Relaxed structures from a DFT study of these cases:
- an O vacancy with added H near the interface of SiO2 on the polar faces of 4H-SiC
- an O vacancy near the interface of SiO2 on the polar faces of 4H-SiC

They can include metastable forms and reference structures, such as a clean host or a free molecule. Learned potentials proposed many of the starting structures, and made any amorphous part.

A periodic cell (C91H9O62Si120, charge -1), relaxed in r2SCAN:
282
Lattice="11.0972 0 0 -0.4268 11.089 0 -0.8096 0.6209 25.9901" pbc="T T T"
C 4.051 4.624 0.495
C 4.928 1.623 0.641
C 3.16 7.617 0.616
C 7.952 1.033 0.734
C 0.964 5.292 0.724
C 6.147 6.853 0.693
C 8.262 9.024 0.686
C 10.842 0.107 0.753
C 1.878 2.374 0.756
C 10.005 3.043 0.778
C 7.025 3.883 0.773
C 9.177 6.061 0.804
C 0.174 8.282 0.796
C 5.297 9.808 0.774
C 2.309 10.553 0.752
Si 3.619 2.888 1.23
Si 2.746 5.844 1.168
Si 6.589 2.168 1.348
Si 5.728 5.12 1.29
Si 7.844 7.315 1.342
Si 4.868 8.077 1.327
Si 1.887 8.811 1.338
Si 7.025 10.314 1.271
Si 1.451 0.654 1.375
Si 0.597 3.571 1.383
Si 8.73 4.311 1.386
Si -0.233 6.578 1.432
Si 9.972 9.494 1.368
Si 4.027 11.034 1.359
Si 9.625 1.359 1.492
C 2.745 5.837 3.124
C 6.588 2.147 3.234
C 3.615 2.892 3.159
C 5.722 5.105 3.192
C 7.869 7.313 3.226
C 4.872 8.065 3.212
C 1.899 8.798 3.227
C 7.027 10.306 3.19
C 4.03 11.03 3.237
C 1.462 0.663 3.255
C 9.595 1.384 3.326
C 0.612 3.603 3.26
C 8.73 4.351 3.259
C -0.227 6.565 3.284
C 9.992 9.516 3.251
Si 5.304 3.382 3.847
Si 2.334 4.119 3.825
Si 4.444 6.334 3.828
Si 6.587 8.564 3.839
Si 6.165 0.425 3.864
Si 3.18 1.173 3.857
Si 0.204 1.89 3.923
Si 8.292 2.629 3.895
Si 10.438 4.838 3.896
Si 7.432 5.589 3.857
Si 1.49 7.066 3.855
Si 9.575 7.798 3.888
Si 3.602 9.3 3.865
Si 0.613 10.021 3.878
Si 8.72 10.747 3.9
C 5.308 3.378 5.747
C 2.337 4.121 5.736
C 7.439 5.592 5.749
C 4.452 6.338 5.733
C 6.589 8.56 5.738
C 6.167 0.417 5.756
C 3.182 1.17 5.757
C 0.196 1.893 5.795
C 8.292 2.63 5.774
C 10.436 4.845 5.773
C 1.487 7.068 5.751
C 9.58 7.803 5.768
C 3.606 9.3 5.757
C 0.619 10.027 5.769
C 8.72 10.755 5.778
Si 1.481 0.666 6.408
Si 9.575 1.397 6.401
Si 6.582 2.14 6.395
Si 3.608 2.891 6.397
Si 0.632 3.624 6.395
Si 8.722 4.359 6.391
Si 5.73 5.106 6.379
Si 2.76 5.84 6.392
Si -0.225 6.573 6.387
Si 7.865 7.322 6.38
Si 4.883 8.064 6.38
Si 1.906 8.796 6.394
Si 10.006 9.529 6.399
Si 7.011 10.276 6.402
Si 4.034 11.023 6.396
C 1.484 0.673 8.291
C 9.575 1.399 8.272
C 6.578 2.134 8.279
C 3.61 2.888 8.293
C 0.634 3.627 8.27
C 8.725 4.357 8.264
C 5.733 5.108 8.262
C 2.761 5.84 8.284
C -0.222 6.578 8.262
C 7.866 7.328 8.257
C 4.887 8.066 8.272
C 1.908 8.8 8.278
C 10.009 9.537 8.271
C 7.01 10.281 8.286
C 4.035 11.021 8.288
Si 7.868 0.917 8.931
Si 1.904 2.407 8.942
Si 10.026 3.121 8.893
Si 7.004 3.862 8.892
Si 4.039 4.61 8.939
Si 1.053 5.344 8.924
Si 9.155 6.096 8.878
Si 6.163 6.832 8.909
Si 3.188 7.567 8.927
Si 0.196 8.305 8.901
Si 8.295 9.053 8.912
Si 5.307 9.787 8.938
Si 2.335 10.526 8.929
Si -0.66 11.265 8.905
Si 4.876 1.651 8.954
C 9.153 6.093 10.739
C 7.871 0.921 10.83
C 1.901 2.422 10.844
C 10.034 3.111 10.761
C 6.998 3.848 10.754
C 4.05 4.615 10.842
C 1.057 5.343 10.818
C 6.165 6.837 10.796
C 3.194 7.572 10.827
C 0.196 8.306 10.773
C 8.294 9.064 10.795
C 5.307 9.79 10.845
C 2.337 10.532 10.819
C -0.654 11.271 10.775
C 4.867 1.647 10.874
Si 8.725 4.338 11.3
Si 1.473 0.682 11.416
Si 9.6 1.405 11.436
Si 5.785 5.107 11.445
Si -0.242 6.574 11.398
Si 7.879 7.322 11.403
Si 1.895 8.805 11.425
Si 10.017 9.546 11.396
Si 6.583 2.143 11.479
Si 3.6 2.908 11.519
Si 0.594 3.638 11.502
Si 2.765 5.845 11.466
Si 4.902 8.064 11.484
Si 7.011 10.291 11.476
Si 4.031 11.004 11.526
C 8.716 4.268 13.071
C -0.241 6.567 13.245
C 1.475 0.688 13.268
C 9.611 1.388 13.338
C 5.838 5.118 13.318
C 7.893 7.332 13.252
C 1.884 8.81 13.294
C 10.024 9.547 13.251
C 6.572 2.138 13.387
C 0.556 3.653 13.448
C 2.785 5.865 13.364
C 4.918 8.069 13.423
C 7.007 10.3 13.376
C 3.596 2.931 13.472
C 4.016 10.984 13.482
Si 8.324 2.659 13.89
Si 4.552 6.309 13.928
Si 1.423 7.084 13.876
Si 9.605 7.783 13.864
Si 0.61 10.049 13.881
Si 8.749 10.762 13.906
Si 3.149 1.166 13.977
Si 0.207 1.889 13.978
Si 5.37 3.443 13.975
Si 2.247 4.195 14.044
Si 10.189 4.928 13.996
Si 7.72 5.561 13.961
Si 6.678 8.54 13.966
Si 3.546 9.216 14.049
Si 6.156 0.443 14.151
C 8.976 5.392 15.296
H 1.249 7.147 15.322
H 8.394 2.678 15.351
O 9.65 8.104 15.472
O 0.673 10.216 15.53
O 2.919 1.066 15.607
O 0.383 1.65 15.644
O 5.515 3.648 15.615
O 4.745 6.195 15.566
O 7.049 8.559 15.598
O 8.727 10.593 15.556
O 2.015 4.451 15.666
O 3.315 8.936 15.669
Si 8.534 9.072 16.12
Si 1.495 0.556 16.216
H 9.096 5.896 16.24
Si 5.185 4.956 16.518
Si 6.151 0.689 16.777
H 10.331 1.713 17.026
Si 2.387 5.114 17.096
O 2.354 6.728 17.093
Si 3.025 8.205 17.102
O 7.391 1.648 17.209
O 3.885 4.605 17.424
O 4.855 1.405 17.526
O 5.919 10.307 17.505
O 6.265 5.368 17.642
O 8.801 9.001 17.693
O 4.47 8.068 17.801
O 1.191 11.504 17.82
O 9.956 1.497 17.893
O 2.048 9.088 18.046
Si 8.519 2.093 18.276
O 1.496 4.544 18.322
O 8.621 3.72 18.403
Si 5.556 9.046 18.468
O 8.933 6.46 18.629
Si 4.601 2.17 18.941
Si 8.393 7.975 18.87
O 6.782 8.086 18.911
Si 1.461 10.318 18.915
O 3.051 2.586 19.186
O 5.57 3.415 19.214
Si 5.899 4.996 19.21
Si 8.692 5.021 19.364
Si 1.922 3.646 19.613
O 8.114 1.413 19.702
O 0.06 10.008 19.652
H 4.83 5.809 19.783
O 4.929 9.602 19.842
O 5.015 1.144 20.113
O 7.248 5.186 20.092
O 2.527 10.652 20.114
O 0.589 2.901 20.169
O 9.04 8.532 20.236
O 9.842 4.786 20.477
Si 4.097 10.772 20.548
Si 10.063 9.655 20.784
O 2.445 4.599 20.857
Si 8.64 1.143 21.197
Si -0.502 3.544 21.196
O 9.198 10.939 21.263
O 9.524 2.433 21.648
O 1.061 6.672 21.733
Si 1.641 5.204 22.136
O -0.259 8.994 22.052
O 4.531 10.69 22.113
O 7.338 0.95 22.169
O 0.378 4.192 22.422
Si 0.196 7.613 22.73
Si 5.613 11.514 23.008
O 9.974 6.765 23.187
O 2.507 5.447 23.491
O 5.196 1.529 23.81
O 1.147 7.905 24.019
O 8.819 4.455 24.099
O 4.14 3.687 24.229
O 6.148 10.624 24.238
O 9.75 2.028 24.301
O 5.054 5.988 24.296
O 3.931 8.188 24.261
O 6.672 8.227 24.281
O 2.375 10.114 24.327
O 8.698 10.372 24.326
O -0.01 11.237 24.326
O 2.61 1.586 24.368
Si 9.591 5.865 24.465
Si 3.664 5.156 24.594
Si 4.076 2.187 24.744
Si 5.308 7.505 24.816
Si 2.432 8.557 24.755
Si 7.301 9.666 24.817
Si 1.489 11.318 24.9
Si 9.621 11.624 24.877
Si 8.786 3.114 25.04
O 7.433 2.132 25.322
O -0.094 5.653 25.282
O 8.557 6.763 25.346
H 0.986 3.009 25.651
H 6.245 4.489 25.668
H -0.654 8.854 25.691
H 4.46 10.443 25.671

A periodic cell (C91H9O62Si120, charge +1), relaxed in r2SCAN:
282
Lattice="11.0972 0 0 -0.4268 11.089 0 -0.8096 0.6209 25.9901" pbc="T T T"
C 4.059 4.631 0.5
C 4.936 1.631 0.639
C 3.168 7.626 0.621
C 10.848 0.119 0.739
C 7.959 1.042 0.73
C 0.967 5.303 0.718
C 6.157 6.86 0.69
C 8.279 9.026 0.69
C 1.888 2.383 0.753
C 10.015 3.05 0.765
C 7.033 3.89 0.771
C 9.178 6.066 0.819
C 0.184 8.289 0.796
C 5.307 9.813 0.772
C 2.315 10.562 0.751
Si 3.628 2.895 1.233
Si 2.752 5.852 1.165
Si 6.597 2.175 1.347
Si 5.739 5.127 1.29
Si 4.878 8.083 1.329
Si 1.895 8.819 1.341
Si 7.035 10.32 1.266
Si 1.459 0.664 1.373
Si 0.606 3.579 1.375
Si 8.737 4.315 1.388
Si -0.226 6.586 1.433
Si 7.852 7.32 1.352
Si 9.986 9.502 1.367
Si 4.036 11.04 1.356
Si 9.633 1.367 1.485
C 2.756 5.841 3.121
C 6.6 2.149 3.233
C 3.627 2.895 3.16
C 5.734 5.109 3.191
C 7.88 7.319 3.232
C 4.884 8.07 3.213
C 1.911 8.804 3.229
C 10.007 9.522 3.25
C 7.04 10.309 3.187
C 4.041 11.033 3.236
C 1.473 0.667 3.254
C 9.608 1.387 3.322
C 0.624 3.608 3.255
C 8.742 4.352 3.26
C -0.216 6.571 3.286
Si 5.317 3.385 3.842
Si 2.347 4.123 3.818
Si 4.455 6.338 3.822
Si 1.504 7.07 3.85
Si 6.598 8.569 3.837
Si 6.178 0.426 3.859
Si 3.192 1.175 3.854
Si 0.217 1.894 3.917
Si 8.306 2.63 3.89
Si 10.452 4.842 3.891
Si 7.445 5.592 3.853
Si 9.588 7.804 3.886
Si 3.614 9.304 3.864
Si 0.626 10.025 3.878
Si 8.734 10.75 3.895
C 5.326 3.378 5.746
C 2.356 4.122 5.734
C 7.455 5.592 5.747
C 4.466 6.34 5.73
C 1.506 7.07 5.749
C 6.602 8.562 5.738
C 6.182 0.414 5.755
C 3.197 1.169 5.76
C 0.213 1.895 5.794
C 8.31 2.628 5.772
C 10.456 4.846 5.771
C 9.597 7.805 5.771
C 3.62 9.3 5.761
C 0.634 10.027 5.775
C 8.737 10.752 5.779
Si 1.495 0.666 6.406
Si 9.593 1.392 6.39
Si 6.599 2.135 6.382
Si 3.626 2.889 6.389
Si 0.653 3.626 6.384
Si 8.741 4.358 6.377
Si 5.743 5.108 6.365
Si 2.776 5.841 6.385
Si -0.203 6.576 6.375
Si 7.878 7.324 6.367
Si 4.898 8.063 6.375
Si 1.921 8.795 6.393
Si 10.024 9.53 6.401
Si 7.029 10.275 6.399
Si 4.051 11.023 6.393
C 7.881 7.329 8.247
C 1.499 0.667 8.3
C 9.597 1.389 8.266
C 6.6 2.125 8.269
C 3.633 2.883 8.294
C 0.663 3.626 8.267
C 8.749 4.355 8.258
C 5.746 5.109 8.254
C 2.778 5.839 8.288
C -0.194 6.579 8.255
C 4.906 8.06 8.275
C 1.927 8.795 8.288
C 10.031 9.533 8.289
C 7.034 10.277 8.295
C 4.054 11.018 8.295
Si 9.182 6.111 8.838
Si 7.894 0.916 8.924
Si 4.903 1.649 8.948
Si 1.93 2.398 8.933
Si 10.059 3.105 8.86
Si 7.012 3.856 8.85
Si 4.054 4.606 8.927
Si 1.073 5.344 8.92
Si 6.184 6.828 8.9
Si 3.209 7.563 8.925
Si 0.218 8.298 8.91
Si 8.318 9.042 8.91
Si 5.328 9.78 8.931
Si 2.352 10.521 8.926
Si -0.643 11.264 8.918
C 10.075 3.093 10.726
C 7.009 3.845 10.707
C 9.187 6.115 10.693
C 7.903 0.919 10.84
C 1.932 2.406 10.846
C 4.063 4.606 10.842
C 1.077 5.34 10.838
C 6.191 6.824 10.805
C 3.218 7.563 10.837
C 0.219 8.292 10.806
C 8.324 9.039 10.808
C 5.335 9.778 10.843
C 2.354 10.521 10.822
C -0.641 11.271 10.817
C 4.906 1.647 10.886
Si 8.757 4.351 11.122
Si 1.5 0.673 11.428
Si 5.796 5.087 11.413
Si -0.232 6.559 11.415
Si 7.908 7.295 11.405
Si 1.923 8.795 11.433
Si 10.04 9.538 11.412
Si 7.05 10.272 11.447
Si 9.613 1.423 11.463
Si 6.632 2.16 11.468
Si 3.626 2.897 11.513
Si 0.628 3.618 11.469
Si 2.791 5.841 11.473
Si 4.926 8.052 11.48
Si 4.051 10.994 11.497
C 8.767 4.335 12.85
C 1.511 0.675 13.297
C 5.844 5.071 13.306
C -0.256 6.533 13.327
C 7.93 7.266 13.312
C 1.909 8.791 13.313
C 10.049 9.554 13.29
C 7.065 10.262 13.332
C 6.652 2.174 13.412
C 0.593 3.621 13.433
C 2.815 5.856 13.389
C 4.947 8.044 13.437
C 4.053 10.975 13.434
C 9.615 1.451 13.453
C 3.612 2.916 13.485
Si 7.665 5.435 13.823
Si 8.385 2.875 13.904
Si 10.226 4.792 13.872
Si 1.451 7.069 13.921
Si 9.624 7.813 13.877
Si 0.651 10.038 13.904
Si 8.763 10.776 13.941
Si 6.223 0.41 13.986
Si 3.202 1.145 13.985
Si 0.255 1.871 14.012
Si 5.376 3.401 13.992
Si 4.586 6.287 13.967
Si 6.691 8.522 13.978
Si 3.586 9.211 14.045
Si 2.274 4.192 14.057
C 8.753 4.408 15.174
H 1.292 7.151 15.371
H 6.226 0.378 15.467
O 9.554 7.958 15.515
O 3.019 1.03 15.634
O 5.516 3.582 15.639
O 4.828 6.129 15.611
O 7 8.584 15.623
O 0.719 10.204 15.558
O 8.762 10.539 15.584
O 0.468 1.65 15.693
O 2.013 4.485 15.679
O 3.362 8.954 15.674
Si 8.501 9.029 16.142
Si 1.588 0.534 16.234
H 8.735 4.476 16.259
Si 5.181 4.859 16.571
H -0.498 1.753 17.087
Si 2.411 5.138 17.11
O 2.53 6.75 17.127
Si 3.089 8.271 17.123
O 7.605 1.851 17.17
O 3.868 4.526 17.461
O 8.742 9.004 17.724
O 6.243 5.173 17.759
O 1.257 11.501 17.844
O 4.537 8.324 17.851
O 6.287 10.447 17.858
O 10.173 1.674 17.97
Si 6.683 0.927 18.119
O 2.044 9.074 18.066
Si 8.758 2.308 18.232
O 5.226 1.544 18.305
O 1.456 4.632 18.321
O 8.722 3.849 18.592
O 8.9 6.516 18.66
Si 5.613 9.165 18.665
Si 8.371 8.022 18.939
Si 1.455 10.299 18.937
O 6.76 8.127 19.108
O 2.902 2.632 19.27
Si 5.81 5.155 19.359
O 7.917 1.357 19.475
Si 4.464 2.365 19.517
Si 8.656 5.18 19.535
Si 1.79 3.746 19.645
O 0.022 10.024 19.623
H 4.824 6.17 19.706
O 5.293 3.689 19.816
O 4.961 9.921 19.917
O 0.417 3.041 20.145
O 7.194 5.329 20.19
O 2.463 10.59 20.197
O 9.048 8.544 20.292
O 4.636 1.335 20.739
O 9.754 4.963 20.684
Si 10.064 9.684 20.793
Si 3.952 10.821 20.796
O 2.343 4.645 20.896
Si 8.508 1.119 21.13
O 9.136 10.996 21.12
Si -0.621 3.626 21.253
O 9.305 2.493 21.429
O 0.981 6.681 21.782
O 7.198 0.871 22.026
O -0.265 9.066 22.074
Si 1.562 5.222 22.209
O 4.469 10.518 22.297
O 0.309 4.167 22.485
Si 0.154 7.665 22.774
Si 5.559 11.47 23.062
O 9.918 6.84 23.217
O 2.461 5.449 23.532
O 5.185 1.542 23.798
O 1.128 7.944 24.037
O 8.826 4.463 24.077
O 9.708 2.018 24.24
O 4.136 3.702 24.214
O 5.04 6.004 24.283
O 3.922 8.199 24.262
O 6.654 8.261 24.261
O 2.373 10.131 24.326
O 8.729 10.355 24.31
O 6.22 10.688 24.28
O -0.003 11.272 24.308
O 2.612 1.601 24.362
Si 9.562 5.889 24.475
Si 3.659 5.165 24.607
Si 4.071 2.208 24.747
Si 5.303 7.518 24.815
Si 2.431 8.577 24.768
Si 7.332 9.662 24.83
Si 1.491 11.336 24.903
Si 9.623 11.633 24.865
Si 8.785 3.122 25.029
O 7.429 2.149 25.317
O -0.113 5.687 25.273
O 8.507 6.756 25.355
H 1 3.016 25.647
H 6.254 4.497 25.667
H -0.642 8.862 25.691
H 4.462 10.444 25.67

A periodic cell (C91H9O62Si120, charge +1), relaxed in r2SCAN:
282
Lattice="11.0972 0 0 -0.4268 11.089 0 -0.8096 0.6209 25.9901" pbc="T T T"
C 4.056 4.642 0.497
C 4.932 1.641 0.647
C 3.167 7.637 0.62
C 7.957 1.052 0.738
C 0.969 5.311 0.725
C 6.153 6.873 0.697
C 8.271 9.042 0.694
C 10.847 0.127 0.757
C 1.883 2.393 0.76
C 10.009 3.062 0.781
C 7.03 3.901 0.777
C 9.182 6.08 0.809
C 0.181 8.302 0.8
C 5.302 9.828 0.78
C 2.315 10.573 0.755
Si 3.625 2.908 1.229
Si 2.752 5.864 1.162
Si 6.593 2.187 1.347
Si 5.734 5.141 1.288
Si 7.85 7.334 1.343
Si 4.874 8.097 1.326
Si 1.894 8.831 1.337
Si 7.03 10.333 1.268
Si 1.456 0.673 1.375
Si 0.602 3.59 1.38
Si 8.735 4.33 1.385
Si -0.227 6.598 1.43
Si 9.979 9.514 1.369
Si 4.031 11.053 1.359
Si 9.63 1.377 1.492
C 2.751 5.857 3.126
C 6.593 2.166 3.239
C 3.62 2.912 3.164
C 5.727 5.126 3.195
C 7.874 7.334 3.232
C 4.877 8.087 3.217
C 1.905 8.82 3.232
C 7.033 10.326 3.194
C 4.034 11.05 3.244
C 1.468 0.682 3.261
C 9.601 1.402 3.332
C 0.617 3.623 3.264
C 8.735 4.371 3.263
C -0.222 6.587 3.288
C 9.998 9.537 3.258
Si 5.309 3.402 3.842
Si 2.341 4.14 3.818
Si 4.448 6.356 3.821
Si 1.497 7.087 3.848
Si 6.591 8.586 3.834
Si 6.17 0.444 3.861
Si 3.184 1.193 3.856
Si 0.209 1.909 3.92
Si 8.298 2.648 3.889
Si 10.445 4.859 3.889
Si 7.437 5.61 3.851
Si 9.581 7.82 3.884
Si 3.606 9.322 3.864
Si 0.618 10.041 3.878
Si 8.725 10.766 3.898
C 2.345 4.143 5.738
C 4.456 6.362 5.734
C 6.591 8.585 5.742
C 6.17 0.436 5.763
C 3.186 1.19 5.768
C 0.202 1.913 5.802
C 8.298 2.65 5.777
C 5.315 3.399 5.751
C 10.444 4.867 5.774
C 7.444 5.615 5.751
C 1.495 7.092 5.752
C 9.585 7.826 5.774
C 3.609 9.323 5.768
C 0.621 10.047 5.781
C 8.723 10.773 5.786
Si 1.484 0.686 6.408
Si 9.579 1.413 6.391
Si 6.588 2.156 6.383
Si 3.615 2.911 6.388
Si 0.641 3.646 6.381
Si 8.729 4.38 6.374
Si 5.733 5.13 6.363
Si 2.764 5.863 6.38
Si -0.216 6.598 6.37
Si 7.866 7.348 6.365
Si 4.887 8.087 6.373
Si 1.909 8.818 6.391
Si 10.01 9.55 6.402
Si 7.015 10.297 6.401
Si 4.039 11.045 6.396
C 1.485 0.691 8.309
C 9.578 1.413 8.273
C 6.586 2.149 8.277
C 3.619 2.908 8.299
C 0.647 3.649 8.267
C 8.733 4.38 8.26
C 5.732 5.135 8.256
C 2.762 5.865 8.287
C -0.211 6.606 8.254
C 7.864 7.359 8.251
C 4.89 8.09 8.281
C 1.91 8.823 8.294
C 10.011 9.56 8.296
C 7.015 10.305 8.306
C 4.04 11.045 8.309
Si 9.162 6.138 8.831
Si 7.877 0.941 8.935
Si 1.914 2.425 8.93
Si 10.041 3.13 8.858
Si 6.997 3.88 8.85
Si 4.038 4.634 8.919
Si 1.055 5.369 8.909
Si 6.168 6.855 8.894
Si 3.191 7.589 8.917
Si 0.199 8.326 8.905
Si 8.296 9.074 8.92
Si 5.314 9.81 8.939
Si 2.339 10.547 8.932
Si -0.661 11.291 8.918
Si 4.89 1.679 8.953
C 10.053 3.12 10.726
C 6.989 3.869 10.71
C 9.159 6.146 10.684
C 1.915 2.437 10.844
C 4.044 4.641 10.835
C 1.053 5.367 10.825
C 6.169 6.857 10.802
C 3.196 7.591 10.836
C 0.196 8.323 10.803
C 8.294 9.081 10.83
C 2.341 10.549 10.847
C -0.66 11.303 10.818
C 7.882 0.948 10.862
C 4.891 1.683 10.905
C 5.314 9.811 10.871
Si 8.736 4.381 11.117
Si 1.477 0.707 11.425
Si 5.779 5.117 11.397
Si -0.26 6.584 11.39
Si 7.886 7.33 11.401
Si 1.899 8.816 11.418
Si 10.019 9.574 11.411
Si 9.594 1.454 11.474
Si 6.619 2.189 11.497
Si 3.604 2.941 11.507
Si 0.604 3.647 11.462
Si 2.762 5.867 11.455
Si 4.902 8.08 11.465
Si 7.02 10.317 11.498
Si 4.042 11.036 11.504
C 8.745 4.369 12.843
C 1.492 0.711 13.287
C 5.835 5.102 13.283
C -0.304 6.548 13.289
C 7.903 7.303 13.3
C 1.846 8.784 13.312
C 10.033 9.589 13.285
C 0.566 3.652 13.419
C 2.775 5.89 13.373
C 4.937 8.04 13.437
C 7.02 10.316 13.413
C 4.102 11.238 13.449
C 9.591 1.48 13.464
C 6.655 2.233 13.457
C 3.586 3.005 13.476
Si 7.654 5.472 13.823
Si 8.38 2.928 13.924
Si 10.198 4.818 13.866
Si 4.563 6.264 13.938
Si 1.365 7.041 13.912
Si 9.602 7.843 13.855
Si 0.624 10.082 13.916
Si 3.133 1.286 13.989
Si 0.227 1.903 14.018
Si 5.365 3.456 13.998
Si 6.689 8.55 14.015
Si 8.75 10.801 13.97
Si 2.237 4.229 14.053
Si 3.447 8.802 14.145
Si 6.256 0.536 14.206
H 3.779 10.49 14.219
C 8.742 4.456 15.174
H 1.23 7.115 15.362
O 9.58 7.956 15.485
O 2.966 1.061 15.61
O 5.516 3.662 15.627
O 4.746 6.172 15.569
O 7.034 8.547 15.637
O 0.705 10.23 15.557
O 8.767 10.527 15.599
O 0.446 1.68 15.677
O 1.978 4.462 15.669
O 3.257 8.753 15.733
Si 8.538 9.011 16.162
Si 1.542 0.567 16.254
H 8.729 4.503 16.258
Si 5.165 4.944 16.558
Si 6.203 0.692 16.815
O 7.491 1.637 17.136
H 10.419 1.763 17.103
Si 2.35 5.05 17.138
O 2.314 6.665 17.186
Si 2.998 8.121 17.243
O 3.86 4.565 17.429
O 4.923 1.43 17.544
O 5.928 10.295 17.516
O 6.252 5.36 17.662
O 8.842 8.956 17.717
O 1.25 11.495 17.845
O 10.012 1.499 17.939
O 4.477 8.044 17.852
O 2.031 9.063 18.106
Si 8.558 2.075 18.294
O 1.46 4.438 18.329
O 8.629 3.708 18.402
Si 5.574 9.036 18.506
O 8.944 6.425 18.625
Si 8.419 7.939 18.905
O 6.806 8.076 18.917
Si 4.626 2.16 18.98
Si 1.464 10.317 18.971
O 3.072 2.558 19.206
O 5.584 3.413 19.24
Si 5.918 4.991 19.252
Si 8.72 4.999 19.391
O 8.105 1.387 19.691
Si 1.921 3.59 19.654
O 0.047 10.03 19.665
H 4.849 5.81 19.812
O 4.941 9.593 19.866
O 5.039 1.118 20.127
O 7.276 5.173 20.113
O 0.606 2.832 20.219
O 2.539 10.639 20.152
O 9.069 8.495 20.26
O 9.882 4.751 20.474
Si 4.11 10.758 20.59
Si 10.065 9.647 20.811
O 2.436 4.587 20.856
Si 8.623 1.125 21.204
Si -0.488 3.507 21.229
O 9.171 10.917 21.262
O 9.506 2.418 21.645
O 1.058 6.662 21.735
Si 1.642 5.199 22.148
O -0.233 9.001 22.063
O 4.536 10.675 22.145
O 7.32 0.945 22.163
O 0.388 4.176 22.441
Si 0.21 7.612 22.742
Si 5.613 11.518 23.035
O 9.979 6.776 23.189
O 2.517 5.449 23.489
O 5.193 1.541 23.812
O 1.165 7.904 24.023
O 8.819 4.472 24.101
O 4.159 3.705 24.236
O 9.749 2.046 24.301
O 5.061 6.01 24.298
O 3.942 8.214 24.265
O 6.682 8.246 24.282
O 2.373 10.132 24.326
O 8.707 10.388 24.329
O 6.159 10.646 24.267
O -0.006 11.259 24.327
O 2.613 1.609 24.372
Si 9.591 5.881 24.471
Si 3.675 5.172 24.596
Si 4.079 2.206 24.749
Si 5.316 7.526 24.816
Si 2.442 8.576 24.756
Si 7.314 9.679 24.826
Si 1.493 11.338 24.9
Si 9.625 11.643 24.879
Si 8.787 3.132 25.042
O 7.434 2.151 25.327
O -0.092 5.668 25.286
O 8.562 6.784 25.352
H 0.991 3.026 25.654
H 6.25 4.508 25.672
H -0.648 8.876 25.695
H 4.462 10.462 25.677
